Relaxed structures from a DFT study of gaseous HfCl4(CO); name: carbonyltetrachlorohafnium

They can include metastable forms and fragments. An ion may have rearranged or come apart. Learned potentials proposed many of the starting structures.

The neutral form of HfCl4(CO) (1 C, 4 Cl, 1 Hf and 1 O atoms, singlet), relaxed in ωB97X-D3(BJ):
7
pbc="F F F"
Hf 0.171 -0.393 0.644
Cl 2.118 -0.679 -0.621
Cl -0.203 1.762 1.475
Cl 0.684 -1.558 2.586
Cl -1.717 -1.543 -0.119
C -0.404 0.92 -1.517
O -0.65 1.492 -2.447

The cation of HfCl4(CO) (1 C, 4 Cl, 1 Hf and 1 O atoms, charge +1, doublet), relaxed in ωB97X-D3(BJ):
7
pbc="F F F"
Hf 0.17 -0.529 0.346
Cl 2.116 -0.995 -0.735
Cl -0.113 1.475 1.712
Cl 0.538 -0.838 2.725
Cl -1.582 -1.843 -0.275
C -0.429 1.028 -1.465
O -0.7 1.702 -2.308

The anion of HfCl4(CO) (1 C, 4 Cl, 1 Hf and 1 O atoms, charge -1, doublet), relaxed in ωB97X-D3(BJ):
7
pbc="F F F"
Hf 0.295 -0.295 0.352
Cl 2.534 -0.954 -0.209
Cl 0.886 1.941 1.083
Cl -0.486 -1.018 2.508
Cl -0.798 -2.081 -0.872
C -0.894 0.89 -1.063
O -1.536 1.518 -1.799

The neutral form of HfCl3(CO) (1 C, 3 Cl, 1 Hf and 1 O atoms, doublet), relaxed in ωB97X-D3(BJ):
6
pbc="F F F"
Hf 0.371 0.46 0.091
Cl 1.395 0.817 -1.967
Cl 1.968 -0.162 1.683
Cl -0.982 2.152 0.935
C -1.021 -1.191 -0.285
O -1.731 -2.076 -0.457

The cation of HfCl3(CO) (1 C, 3 Cl, 1 Hf and 1 O atoms, charge +1, singlet), relaxed in ωB97X-D3(BJ):
6
pbc="F F F"
Hf 0.447 0.64 0.087
Cl 1.235 0.887 -2.029
Cl 1.934 -0.087 1.644
Cl -1.094 2.159 0.78
C -0.945 -1.347 -0.18
O -1.578 -2.252 -0.303

The anion of HfCl3(CO) (1 C, 3 Cl, 1 Hf and 1 O atoms, charge -1, triplet), relaxed in ωB97X-D3(BJ):
6
pbc="F F F"
Hf 0.343 0.32 0.12
Cl 2.085 0.279 -1.554
Cl 1.275 -0.263 2.273
Cl -0.623 2.533 0.226
C -1.119 -1.043 -0.385
O -1.961 -1.827 -0.679
